Relaxed surfaces of Sc4TiN5 (Immm)

Miller indices refer to the conventional cell with roughly a = 3.1 Å, b = 4.4 Å, c = 15.6 Å. A slab's termination, or an adsorbate's site, needn't be the most stable one. Unless it was free, the lattice is the bulk crystal's, which may come from another functional.

A (105) slab (25 N, 20 Sc and 5 Ti atoms), relaxed in PBEsol:
50
Lattice="4.4063 0 0 -2.2032 11.0078 0 0 0 23.8365" pbc="T T F"
N 0 2.048 7.509
Sc 2.203 2.165 7.544
Sc 0 4.426 7.522
N 2.203 4.406 7.487
N 0 6.629 7.496
Sc 2.203 6.629 7.566
Sc 0 8.839 7.577
N 2.203 8.909 7.611
N 0 10.991 7.579
Ti 2.203 10.994 7.735
Sc 0 2.234 9.723
N 2.203 2.214 9.686
N 0 4.417 9.67
Sc 2.203 4.439 9.714
Sc 0 6.627 9.724
N 2.203 6.677 9.73
N 0 8.807 9.715
N 2.203 10.966 9.668
Sc 2.203 0.001 9.757
Ti 2.203 8.763 9.766
N 2.203 0.017 11.929
N 0 2.223 11.907
Sc 2.203 2.244 11.911
Sc 0 4.445 11.919
N 0 6.624 11.918
Ti 2.203 6.624 11.918
Sc 0 8.803 11.917
N 2.203 8.77 11.874
Sc 2.203 11.004 11.925
N 2.203 4.478 11.963
Sc 2.203 0.007 14.113
Sc 0 2.239 14.079
N 0 4.441 14.122
Ti 2.203 4.485 14.071
Sc 0 6.621 14.112
N 2.203 6.571 14.106
Sc 2.203 8.809 14.122
N 0 0.026 14.15
N 2.203 2.282 14.169
N 0 8.831 14.167
Ti 2.203 2.254 16.101
N 2.203 4.339 16.225
Sc 0 0.076 16.293
N 2.203 0.192 16.328
N 0 2.257 16.258
Sc 0 4.409 16.259
N 0 6.619 16.341
Sc 2.203 6.619 16.27
Sc 0 8.822 16.315
N 2.203 8.842 16.35

A (010) slab (25 N, 20 Sc and 5 Ti atoms), relaxed in PBEsol:
50
Lattice="3.1066 0 0 0 15.6016 0 0 0 23.7127" pbc="T T F"
N 1.553 4.653 7.438
N 1.553 10.949 7.438
N 1.553 1.439 7.482
Sc 0 3.093 7.484
Sc 0 6.232 7.499
N 1.553 7.801 7.548
Sc 0 9.37 7.499
Sc 0 12.509 7.484
N 1.553 14.162 7.482
Ti 0 0 7.682
N 0 0 9.645
N 0 3.121 9.621
N 0 6.317 9.626
Ti 1.553 7.801 9.646
N 0 9.284 9.626
N 0 12.48 9.621
Sc 1.553 1.575 9.695
Sc 1.553 4.699 9.653
Sc 1.553 10.903 9.653
Sc 1.553 14.026 9.695
Ti 0 0 11.856
N 1.553 1.491 11.856
Sc 0 3.118 11.856
N 1.553 4.682 11.856
Sc 0 6.259 11.856
N 1.553 7.801 11.856
Sc 0 9.343 11.856
N 1.553 10.919 11.856
Sc 0 12.484 11.856
N 1.553 14.11 11.856
Sc 1.553 1.575 14.018
Sc 1.553 14.026 14.018
N 0 0 14.067
N 0 3.121 14.091
Sc 1.553 4.699 14.059
N 0 6.317 14.087
Ti 1.553 7.801 14.067
N 0 9.284 14.087
Sc 1.553 10.903 14.059
N 0 12.48 14.091
Ti 0 0 16.031
N 1.553 1.439 16.231
Sc 0 3.093 16.229
Sc 0 6.232 16.213
N 1.553 7.801 16.164
Sc 0 9.37 16.213
Sc 0 12.509 16.229
N 1.553 14.162 16.231
N 1.553 4.653 16.275
N 1.553 10.949 16.275

A (107) slab (30 N, 24 Sc and 6 Ti atoms), relaxed in PBEsol with the first 24 atoms held:
60
Lattice="4.4063 0 0 -2.2032 13.382 0 0 0 25.405" pbc="T T F"
N 2.203 7.927 10.645
Sc 0 7.974 10.711
Sc 2.203 10.145 11.072
N 0 10.153 11.083
N 2.203 12.324 11.445
Sc 0 12.332 11.456
Sc 0 1.12 11.816
N 2.203 1.167 11.882
N 0 3.285 12.169
Ti 2.203 3.285 12.169
N 2.203 5.403 12.456
Sc 0 5.45 12.522
N 0 7.628 12.894
Sc 2.203 7.621 12.883
Sc 0 9.808 13.267
N 2.203 9.8 13.256
Sc 2.203 11.978 13.627
N 0 12.025 13.693
N 0 0.761 13.98
Ti 2.203 0.761 13.98
Sc 0 2.926 14.333
N 2.203 2.879 14.267
N 0 5.104 14.705
Sc 2.203 5.096 14.694
Sc 0 2.093 7.429
N 2.203 2.075 7.433
N 0 4.097 7.831
Sc 2.203 4.1 7.906
Sc 0 6.224 8.246
N 2.203 6.296 8.276
N 0 8.326 8.581
Ti 2.203 8.29 8.741
N 2.203 10.381 8.878
Sc 0 10.46 8.934
N 0 12.6 9.29
Sc 2.203 12.59 9.313
N 0 1.441 9.478
Sc 2.203 1.415 9.467
Sc 0 3.654 10.028
N 2.203 3.711 10.035
N 0 5.809 10.347
Ti 2.203 5.779 10.409
Sc 0 7.245 15.024
N 2.203 7.265 15.086
Sc 2.203 9.437 15.369
N 0 9.458 15.476
Ti 0 11.739 15.893
N 2.203 11.659 15.906
N 2.203 0.374 16.064
Sc 0 0.478 16.077
Sc 2.203 2.601 16.432
N 0 2.57 16.522
Sc 0 4.744 16.844
N 2.203 4.743 16.886
Sc 2.203 6.918 17.196
N 0 7.014 17.265
Ti 0 9.067 17.356
N 2.203 9.071 17.529
N 0 11.018 17.838
Sc 2.203 11.035 17.907
